Relaxed structures from a DFT study of the gas-phase reaction RuCp2 + Si(NH2)4 → Ru(NHSi(NH2)3)Cp + CpH; second reactant: a molecular model of an amino group, surface modeled: silicon nitride

They can include metastable forms and fragments. Learned potentials proposed many of the starting structures.

A free molecule (5 C, 12 H, 4 N, 1 Ru and 1 Si atoms, singlet), relaxed in ωB97X-D3(BJ):
23
pbc="F F F"
Ru -0.301 0.579 0.459
C -1.482 0.699 2.278
H -1.732 -0.146 2.919
C -2.23 1.144 1.146
H -3.173 0.725 0.797
C -1.548 2.285 0.575
H -1.884 2.865 -0.284
C -0.363 2.506 1.332
H 0.377 3.288 1.159
C -0.309 1.506 2.375
H 0.473 1.41 3.127
N 0.738 0.472 -1.21
H 0.972 1.188 -1.878
Si 0.992 -1.184 -1.351
N 0.241 -1.548 0.233
H -0.536 -2.195 0.232
H 0.883 -1.831 0.962
N 2.633 -1.638 -1.498
H 2.939 -2.58 -1.677
H 3.37 -1.036 -1.171
N 0.165 -2.163 -2.504
H -0.83 -2.041 -2.621
H 0.606 -2.303 -3.401

The products' complex (10 C, 18 H, 4 N, 1 Ru and 1 Si atoms, singlet), relaxed in ωB97X-D3(BJ):
34
pbc="F F F"
Ru -0.516 0.208 0.597
C 1.025 -0.446 1.967
H 0.574 -0.621 2.947
C 2.042 -1.397 1.452
H 2.046 -2.468 1.673
C 2.923 -0.755 0.663
H 3.753 -1.222 0.124
C 2.603 0.719 0.597
H 3.429 1.32 1.021
C 1.346 0.843 1.443
H 1.179 1.768 2.001
C -2.719 -0.373 0.674
H -3.167 -1.196 0.116
C -2.581 0.96 0.218
H -2.902 1.339 -0.752
C -1.907 1.725 1.237
H -1.696 2.793 1.211
C -1.629 0.831 2.314
H -1.143 1.1 3.252
C -2.117 -0.478 1.963
H -2.081 -1.37 2.586
N 0.115 -1.31 -0.805
H 1.067 -1.58 -0.581
H -0.455 -2.143 -0.863
Si -0.058 -0.136 -2.153
N 1.046 -0.24 -3.456
H 1.955 0.187 -3.392
H 0.987 -0.938 -4.179
N 0.176 1.164 -1.144
H -0.007 2.137 -1.316
H 2.434 1.069 -0.436
N -1.559 -0.613 -2.876
H -2.392 -0.634 -2.308
H -1.77 -0.244 -3.791
